Relaxed crystal structures

CuBe2AlO4 (P-3m1), relaxed in r2SCAN:
{"group": "P-3m1", "cell": {"a": 2.767, "c": 10.002}, "sites": [["Al", "1a", 0, 0, 0], ["Cu", "1b", 0, 0, 0.5], ["Be", "2d", "1/3", "2/3", 0.2627], ["O", "2d", "1/3", "2/3", 0.0992], ["O", "2c", 0, 0, 0.3121]]}

CuBe3AlO5 (R3m), relaxed in r2SCAN:
{"group": "R3m", "cell": {"a": 2.753, "c": 36.564}, "sites": [["Al", "3a", 0, 0, 0], ["Cu", "3a", 0, 0, 0.863], ["Be", "3a", 0, 0, 0.7385], ["Be", "3a", 0, 0, 0.1311], ["Be", "3a", 0, 0, 0.2614], ["O", "3a", 0, 0, 0.6939], ["O", "3a", 0, 0, 0.0862], ["O", "3a", 0, 0, 0.8115], ["O", "3a", 0, 0, 0.9144], ["O", "3a", 0, 0, 0.3061]]}

CuMgBe2AlO5 (R3m), relaxed in r2SCAN:
{"group": "R3m", "cell": {"a": 2.843, "c": 37.363}, "sites": [["Al", "3a", 0, 0, 0], ["Mg", "3a", 0, 0, 0.7386], ["Cu", "3a", 0, 0, 0.868], ["Be", "3a", 0, 0, 0.1375], ["Be", "3a", 0, 0, 0.5967], ["O", "3a", 0, 0, 0.3618], ["O", "3a", 0, 0, 0.0953], ["O", "3a", 0, 0, 0.8186], ["O", "3a", 0, 0, 0.919], ["O", "3a", 0, 0, 0.642]]}

CuMgAlO3 (R3m), relaxed in r2SCAN:
{"group": "R3m", "cell": {"a": 2.938, "c": 24.23}, "sites": [["Al", "3a", 0, 0, 0], ["Mg", "3a", 0, 0, 0.4434], ["Cu", "3a", 0, 0, 0.2192], ["O", "3a", 0, 0, 0.7106], ["O", "3a", 0, 0, 0.1443], ["O", "3a", 0, 0, 0.2976]]}

CuBe3AlO5 (P3m1), relaxed in r2SCAN:
{"group": "P3m1", "cell": {"a": 2.752, "c": 12.19}, "sites": [["Al", "1a", 0, 0, 0], ["O", "1b", "1/3", "2/3", 0.0817], ["Be", "1b", "1/3", "2/3", 0.2157], ["O", "1c", "2/3", "1/3", 0.2585], ["Be", "1c", "2/3", "1/3", 0.3935], ["O", "1b", "1/3", "2/3", 0.4346], ["Cu", "1b", "1/3", "2/3", 0.589], ["O", "1b", "1/3", "2/3", 0.7431], ["Be", "1c", "2/3", "1/3", 0.784], ["O", "1c", "2/3", "1/3", 0.9181]]}

CuBe3AlO5 (P63mc), relaxed in r2SCAN:
{"group": "P6_3mc", "cell": {"a": 2.753, "c": 24.375}, "sites": [["Al", "2b", "1/3", "2/3", 0], ["Cu", "2b", "1/3", "2/3", 0.7945], ["Be", "2b", "1/3", "2/3", 0.6078], ["Be", "2b", "1/3", "2/3", 0.1967], ["Be", "2a", 0, 0, 0.392], ["O", "2b", "1/3", "2/3", 0.5408], ["O", "2b", "1/3", "2/3", 0.1292], ["O", "2b", "1/3", "2/3", 0.7173], ["O", "2b", "1/3", "2/3", 0.8716], ["O", "2a", 0, 0, 0.4591]]}

CuBe3AlO5 (R3m), relaxed in PBEsol:
{"group": "R3m", "cell": {"a": 2.753, "c": 36.556}, "sites": [["Al", "3a", 0, 0, 0], ["Cu", "3a", 0, 0, 0.1965], ["Be", "3a", 0, 0, 0.4054], ["Be", "3a", 0, 0, 0.7984], ["Be", "3a", 0, 0, 0.5944], ["O", "3a", 0, 0, 0.3608], ["O", "3a", 0, 0, 0.7532], ["O", "3a", 0, 0, 0.1453], ["O", "3a", 0, 0, 0.2477], ["O", "3a", 0, 0, 0.6392]]}
